Relaxed structures: C2/m TaAs2(10-1) on I4/mcm Ta2Ni(110)

3 cells of TaAs2(10-1) on 4 of Ta2Ni(110), with [101] along [1-13]; the film is strained by −0.9% and −4.4% in the plane and +1.6% along its normal. The learned potential PET-MAD placed the film on the substrate, for up to three pairs of terminations. DFT then relaxed up to 6 Å on each side of the interface, with the rest of the substrate held and the rest of the film rigid, and the same atoms of each slab alone.

The interface (48 As, 24 Ni and 72 Ta atoms), relaxed in r2SCAN+rVV10:
144
Lattice="7.247 4.3605 0 -4.8313 8.721 0 0 0 40.32" pbc="T T F"
Ta 2.413 2.184 6.835
Ta -0.003 6.545 6.835
Ta 4.829 6.545 6.835
Ta 2.413 10.905 6.835
Ni -1.211 4.362 7.292
Ni 1.205 4.363 7.291
Ni 3.621 4.362 7.292
Ni 6.037 4.363 7.291
Ni -3.626 8.723 7.292
Ni -1.211 8.724 7.291
Ni 1.205 8.723 7.292
Ni 3.621 8.724 7.291
Ta -0.002 2.182 8.169
Ta -2.418 6.543 8.169
Ta 2.414 6.543 8.169
Ta -0.002 10.903 8.169
Ta 2.411 3.568 9.502
Ta -0.002 5.156 9.5
Ta 4.829 5.156 9.5
Ta -0.005 7.928 9.502
Ta 4.827 7.928 9.502
Ta -2.418 9.516 9.5
Ta 2.414 9.516 9.5
Ta 2.411 12.289 9.502
Ta 0 2.181 10.879
Ta -2.415 6.542 10.879
Ta 2.416 6.542 10.879
Ta 0 10.902 10.879
Ni -1.208 4.361 11.649
Ni 1.208 4.361 11.649
Ni 3.624 4.361 11.649
Ni 6.039 4.361 11.649
Ni -3.624 8.721 11.649
Ni -1.208 8.721 11.649
Ni 1.208 8.721 11.649
Ni 3.624 8.721 11.649
Ta 2.416 2.18 12.443
Ta 0 6.541 12.443
Ta 4.831 6.541 12.443
Ta 2.416 10.901 12.443
Ta 0.011 0.769 13.825
Ta -0.021 3.546 13.802
Ta 4.826 3.553 13.81
Ta -2.407 5.163 13.822
Ta 2.429 5.155 13.797
Ta -2.41 7.936 13.839
Ta 2.421 7.932 13.831
Ta 0.019 9.499 13.831
Ta 2.441 2.142 15.197
Ta 4.822 6.56 15.206
Ta -0.023 6.557 15.256
Ta 2.453 10.9 15.268
Ni 1.192 4.362 15.893
Ni 6.026 4.343 15.978
Ni -1.207 4.37 15.99
Ni 3.637 4.361 15.972
Ni -1.183 8.701 16.047
Ni 1.244 8.737 16.018
Ni 3.651 8.74 16.029
Ni -3.606 8.683 16.058
Ta -0.025 2.105 16.747
Ta 2.439 6.506 16.825
Ta 0.012 10.91 16.872
Ta -2.368 6.571 17.096
Ta 2.303 3.463 17.892
Ta 0.047 5.128 18.073
Ta 4.848 5.168 18.127
Ta 0.181 7.912 18.147
Ta 4.885 7.926 18.085
Ta 2.477 9.635 18.13
Ta -2.349 9.498 18.161
Ta 2.298 12.309 18.164
As 0.142 2.609 19.325
As 2.533 7.392 19.381
As 0.01 10.231 19.491
As 3.251 4.334 19.951
As -1.876 5.428 19.968
As -3.428 8.39 20.306
Ta -0.998 7.712 20.703
Ta 0.811 4.791 20.828
Ta 2.38 1.984 20.902
Ta 1.633 9.095 21.315
Ta 4.928 3.306 21.513
Ta 3.355 6.257 21.541
As 5.841 5.732 21.887
As 4.188 8.703 21.917
As 2.562 11.455 21.96
As 0.984 6.846 22.489
As -0.613 9.705 22.551
As 2.641 3.968 22.693
As 1.417 1.241 23.308
As -0.204 4.119 23.268
As -1.782 7.054 23.291
As 2.33 9.551 23.899
As 5.553 3.793 23.976
As 3.962 6.685 23.999
Ta -0.834 1.824 24.533
Ta -2.444 4.747 24.509
Ta -4.049 7.623 24.508
Ta 1.65 3.295 25.065
Ta 0.039 6.202 25.065
Ta -1.571 9.109 25.065
As 4.131 2.813 25.623
As 2.521 5.72 25.623
As 0.911 8.627 25.623
As 0.985 0.968 26.279
As -0.626 3.875 26.279
As -2.236 6.782 26.279
As 5.438 5.567 26.968
As 3.827 8.474 26.968
As 2.217 11.381 26.968
As 2.295 3.718 27.618
As 0.685 6.625 27.618
As -0.926 9.532 27.618
Ta 4.772 3.241 28.179
Ta 3.162 6.148 28.179
Ta 1.552 9.055 28.179
Ta 0.004 0.357 28.768
Ta -1.606 3.264 28.768
Ta -3.217 6.171 28.768
As 0.876 2.779 29.295
As -0.734 5.686 29.295
As -2.345 8.593 29.295
As 4.976 5.3 29.967
As 3.365 8.207 29.967
As 1.755 11.114 29.967
As 3.816 2.632 30.598
As 2.205 5.539 30.598
As 0.595 8.446 30.598
As 0.615 0.755 31.425
As -0.995 3.662 31.425
As -2.606 6.569 31.425
Ta 1.566 3.221 31.795
Ta -0.044 6.128 31.795
Ta -1.655 9.035 31.795
Ta 4.011 4.689 32.374
Ta 2.4 7.596 32.374
Ta 0.79 10.503 32.374
As 6.444 4.161 33.135
As 4.834 7.068 33.135
As 3.224 9.975 33.135
As 3.303 2.329 33.59
As 1.693 5.236 33.59
As 0.082 8.143 33.59

The strained slab of C2/m TaAs2(10-1) alone (48 As and 24 Ta atoms), relaxed in r2SCAN+rVV10:
72
Lattice="7.247 4.3605 0 -4.8313 8.721 0 0 0 28" pbc="T T F"
As 3.213 4.198 7.039
As 1.603 7.105 7.039
As -0.008 10.012 7.039
As 0.088 2.372 7.519
As -1.523 5.278 7.519
As -3.133 8.186 7.519
Ta 2.505 1.851 8.27
Ta 0.895 4.758 8.27
Ta -0.716 7.665 8.27
Ta 4.983 3.315 8.806
Ta 3.373 6.222 8.806
Ta 1.762 9.129 8.806
As 5.912 5.776 9.216
As 4.301 8.683 9.216
As 2.691 11.591 9.216
As 2.726 3.905 10.009
As 1.116 6.812 10.009
As -0.495 9.719 10.009
As 1.524 1.229 10.691
As -0.086 4.136 10.691
As -1.696 7.043 10.691
As 5.624 3.737 11.337
As 4.014 6.644 11.337
As 2.403 9.551 11.337
Ta -0.76 1.8 11.864
Ta -2.371 4.707 11.864
Ta -3.981 7.614 11.864
Ta 1.728 3.274 12.446
Ta 0.118 6.181 12.446
Ta -1.493 9.088 12.446
As 4.21 2.792 13.004
As 2.599 5.699 13.004
As 0.989 8.606 13.004
As 1.063 0.947 13.661
As -0.547 3.854 13.661
As -2.158 6.761 13.661
As 5.516 5.546 14.35
As 3.905 8.453 14.35
As 2.295 11.36 14.35
As 2.373 3.697 15
As 0.763 6.604 15
As -0.847 9.511 15
Ta 4.851 3.22 15.561
Ta 3.24 6.127 15.561
Ta 1.63 9.034 15.561
Ta 0.083 0.336 16.15
Ta -1.528 3.243 16.15
Ta -3.138 6.15 16.15
As 0.955 2.758 16.677
As -0.656 5.665 16.677
As -2.266 8.572 16.677
As 5.054 5.279 17.349
As 3.444 8.186 17.349
As 1.833 11.093 17.349
As 3.894 2.611 17.979
As 2.284 5.518 17.979
As 0.673 8.425 17.979
As 0.693 0.734 18.806
As -0.917 3.641 18.806
As -2.528 6.548 18.806
Ta 1.644 3.2 19.177
Ta 0.034 6.107 19.177
Ta -1.576 9.014 19.177
Ta 4.089 4.668 19.756
Ta 2.478 7.575 19.756
Ta 0.868 10.482 19.756
As 6.523 4.14 20.516
As 4.912 7.047 20.516
As 3.302 9.954 20.516
As 3.381 2.308 20.971
As 1.771 5.215 20.971
As 0.16 8.122 20.971

The interface (48 As, 24 Ni and 72 Ta atoms), relaxed in r2SCAN+rVV10:
144
Lattice="7.247 4.3605 0 -4.8313 8.721 0 0 0 40.32" pbc="T T F"
Ta 0.003 2.179 6.704
Ta -2.413 6.54 6.704
Ta 2.419 6.54 6.704
Ta 0.003 10.9 6.704
Ta 2.418 3.587 7.837
Ta 0.004 5.129 7.835
Ta 4.835 5.128 7.835
Ta 0.002 7.947 7.837
Ta 4.834 7.947 7.837
Ta -2.412 9.489 7.835
Ta 2.42 9.489 7.835
Ta 2.418 12.307 7.837
Ta -0.001 2.18 9.25
Ta -2.417 6.54 9.25
Ta 2.414 6.54 9.25
Ta -0.001 10.901 9.25
Ni -1.205 4.361 9.996
Ni 1.21 4.358 9.995
Ni 3.627 4.361 9.996
Ni 6.041 4.358 9.995
Ni -3.621 8.721 9.996
Ni -1.206 8.719 9.995
Ni 1.211 8.721 9.996
Ni 3.626 8.719 9.995
Ta 2.416 2.181 10.83
Ta 0.001 6.541 10.83
Ta 4.832 6.541 10.83
Ta 2.416 10.902 10.83
Ta 0 0.794 12.18
Ta 0 3.567 12.18
Ta 4.831 3.567 12.18
Ta -2.416 5.154 12.18
Ta 2.416 5.154 12.18
Ta -2.416 7.927 12.18
Ta 2.416 7.927 12.18
Ta 0 9.515 12.18
Ta 2.416 2.18 13.567
Ta 0 6.541 13.567
Ta 4.831 6.541 13.567
Ta 2.416 10.901 13.567
Ni 3.62 4.344 14.349
Ni -1.194 4.364 14.347
Ni 1.195 4.353 14.35
Ni 6.046 4.351 14.359
Ni -3.632 8.727 14.395
Ni -1.198 8.724 14.37
Ni 1.208 8.718 14.372
Ni 3.623 8.722 14.352
Ta 2.394 6.521 15.13
Ta -2.399 6.556 15.135
Ta -0.005 2.187 15.216
Ta 0.009 10.895 15.198
Ta 4.824 5.159 16.449
Ta 2.381 3.558 16.472
Ta 4.862 7.958 16.456
Ta -2.368 9.497 16.541
Ta 2.421 9.488 16.524
Ta 0.007 5.131 16.551
Ta 0.003 7.966 16.586
Ta 2.374 12.311 16.574
Ta -2.508 6.409 17.817
Ta 2.501 6.413 17.851
Ta 0.186 10.821 17.967
Ta -0.272 2.349 18.09
Ni 3.619 4.244 18.551
Ni 3.802 8.544 18.606
Ni -3.742 9.02 18.642
Ni 5.96 4.541 18.741
Ni 1.384 8.594 18.811
Ni 1.193 4.346 18.858
Ni -1.193 8.692 18.87
As 2.38 2.241 19.026
As 0.023 6.514 18.95
Ni -1.172 4.484 19.293
As -2.956 7.502 20.008
As 2.788 7.22 20.334
As 1.103 10.195 20.406
As 4.436 4.414 20.59
Ta 5.262 6.807 20.775
Ta 3.61 9.615 20.964
Ta 2.026 12.492 21.028
Ta 0.454 3.857 21.372
Ta -1.089 6.721 21.531
Ta -2.7 9.656 21.458
As 2.922 3.345 22.105
As 1.378 6.229 22.053
As -0.255 9.155 22.08
As -0.152 1.553 22.569
As -1.776 4.409 22.623
As -3.346 7.323 22.772
As 4.313 6.124 23.387
As 2.663 9.005 23.415
As 1.053 11.915 23.441
As 1.13 4.252 24.009
As -2.086 10.074 24.035
As -0.451 7.146 24.056
Ta 3.617 3.786 24.627
Ta 2.031 6.672 24.608
Ta 0.399 9.588 24.626
Ta 6.117 5.247 25.171
Ta 4.506 8.155 25.171
Ta 2.896 11.062 25.171
As -0.259 3.313 25.729
As -1.87 6.22 25.729
As -3.48 9.127 25.729
As 3.841 5.828 26.386
As 2.231 8.735 26.386
As 0.62 11.642 26.386
As 2.657 3.159 27.075
As 1.047 6.066 27.075
As -0.564 8.973 27.075
As -0.485 1.31 27.724
As -2.096 4.217 27.724
As -3.706 7.124 27.724
Ta 0.382 3.741 28.285
Ta -1.229 6.648 28.285
Ta -2.839 9.555 28.285
Ta 2.86 5.217 28.875
Ta 1.25 8.124 28.875
Ta -0.361 11.031 28.875
As 5.343 4.732 29.401
As 3.732 7.639 29.401
As 2.122 10.546 29.401
As 2.196 2.892 30.073
As 0.585 5.799 30.073
As -1.025 8.706 30.073
As -0.575 3.131 30.704
As -2.185 6.038 30.704
As -3.796 8.945 30.704
As 3.471 5.615 31.531
As 1.861 8.522 31.531
As 0.25 11.429 31.531
Ta 6.033 5.174 31.901
Ta 4.422 8.081 31.901
Ta 2.812 10.988 31.901
Ta 1.23 2.281 32.48
Ta -0.38 5.188 32.48
Ta -1.991 8.095 32.48
As 2.054 4.66 33.241
As 0.443 7.567 33.241
As -1.167 10.474 33.241
As -1.088 2.829 33.696
As -2.698 5.736 33.696
As -4.309 8.643 33.696

The interface (48 As, 24 Ni and 72 Ta atoms), relaxed in r2SCAN+rVV10:
144
Lattice="7.247 4.3605 0 -4.8313 8.721 0 0 0 40.32" pbc="T T F"
Ta 2.416 3.518 6.98
Ta 0.002 5.21 6.979
Ta 4.833 5.21 6.979
Ta 0 7.878 6.98
Ta 4.832 7.878 6.98
Ta -2.414 9.57 6.979
Ta 2.418 9.57 6.979
Ta 2.416 12.239 6.98
Ta 0.001 2.183 7.994
Ta -2.415 6.543 7.994
Ta 2.416 6.543 7.994
Ta 0 10.904 7.994
Ni -1.207 4.361 9.022
Ni 1.208 4.36 9.022
Ni 3.625 4.361 9.022
Ni 6.04 4.36 9.022
Ni -3.622 8.722 9.022
Ni -1.207 8.72 9.022
Ni 1.209 8.722 9.022
Ni 3.624 8.72 9.022
Ta 2.414 2.181 9.741
Ta -0.002 6.541 9.741
Ta 4.829 6.541 9.741
Ta 2.414 10.902 9.741
Ta 0.001 0.805 11.173
Ta -0.001 3.561 11.175
Ta 4.831 3.561 11.175
Ta -2.415 5.166 11.173
Ta 2.416 5.166 11.173
Ta -2.417 7.921 11.175
Ta 2.415 7.921 11.175
Ta 0.001 9.526 11.173
Ta 2.416 2.18 12.522
Ta 0 6.541 12.522
Ta 4.831 6.541 12.522
Ta 2.416 10.901 12.522
Ni -1.208 4.361 13.316
Ni 1.208 4.361 13.316
Ni 3.624 4.361 13.316
Ni 6.039 4.361 13.316
Ni -3.624 8.721 13.316
Ni -1.208 8.721 13.316
Ni 1.208 8.721 13.316
Ni 3.624 8.721 13.316
Ta 0.019 2.173 14.091
Ta -2.412 6.557 14.12
Ta 2.401 6.552 14.106
Ta -0.005 10.893 14.137
Ta 4.819 7.911 15.441
Ta 2.392 3.576 15.513
Ta 4.839 5.122 15.474
Ta 0.021 5.164 15.462
Ta 2.437 9.5 15.52
Ta 2.428 12.296 15.509
Ta 0.009 7.977 15.623
Ta -2.398 9.491 15.587
Ta 0.082 2.205 16.813
Ta 2.288 6.48 16.85
Ta -2.333 6.6 16.854
Ta -0.076 10.875 16.881
Ni -1.187 4.388 17.509
Ni 3.594 4.323 17.652
Ni 6.041 4.333 17.74
Ni 3.624 8.73 17.717
Ni 1.183 4.325 17.841
Ni -3.61 8.828 17.783
Ni 1.19 8.644 17.891
Ni -1.192 8.758 17.939
Ta 4.797 6.524 18.13
Ta 2.403 10.873 18.165
Ta 0.048 6.389 18.737
Ta 2.407 2.363 18.754
As -0.105 1.524 19.421
As -2.748 7.446 19.433
As 2.529 7.205 19.461
As -1.784 4.462 19.627
As 0.294 10.055 19.61
As 4.104 4.286 19.885
Ta 3.172 9.482 20.607
Ta 1.648 12.284 20.594
Ta 4.881 6.54 20.905
Ta 0.116 3.598 21.241
Ta -3.172 9.388 21.291
As 1.027 6.009 21.427
Ta -1.51 6.44 21.392
As 2.596 3.073 21.546
As -0.632 8.895 21.743
As -3.836 7.063 22.426
As -0.546 1.246 22.479
As -2.21 4.219 22.514
As 3.786 5.808 23.148
As 2.205 8.738 23.084
As 0.612 11.653 23.088
As 0.702 4.008 23.766
As -0.888 6.952 23.83
As -2.504 9.824 23.773
Ta 3.169 3.511 24.303
Ta 1.554 6.426 24.304
Ta -0.035 9.352 24.341
Ta 5.656 4.989 24.885
Ta 4.045 7.896 24.885
Ta 2.435 10.803 24.885
As -0.72 3.055 25.443
As -2.33 5.962 25.443
As -3.941 8.869 25.443
As 3.38 5.57 26.099
As 1.77 8.477 26.099
As 0.159 11.384 26.099
As 2.196 2.901 26.789
As 0.586 5.808 26.789
As -1.025 8.715 26.789
As 6.301 5.412 27.438
As 4.691 8.319 27.438
As 3.08 11.226 27.438
Ta -0.079 3.482 27.999
Ta -1.689 6.389 27.999
Ta -3.3 9.296 27.999
Ta 2.4 4.959 28.588
Ta 0.789 7.866 28.588
Ta -0.821 10.773 28.588
As 4.882 4.473 29.115
As 3.272 7.381 29.115
As 1.661 10.288 29.115
As 1.735 2.634 29.787
As 0.124 5.541 29.787
As -1.486 8.448 29.787
As -1.036 2.873 30.418
As -2.646 5.78 30.418
As -4.256 8.687 30.418
As 3.011 5.357 31.245
As 1.4 8.264 31.245
As -0.21 11.171 31.245
Ta 5.572 4.916 31.615
Ta 3.962 7.823 31.615
Ta 2.351 10.73 31.615
Ta 0.769 2.023 32.194
Ta -0.841 4.93 32.194
Ta -2.452 7.837 32.194
As 1.593 4.402 32.955
As -0.018 7.309 32.955
As -1.628 10.216 32.955
As 5.699 6.931 33.41
As 4.088 9.838 33.41
As 2.478 12.745 33.41
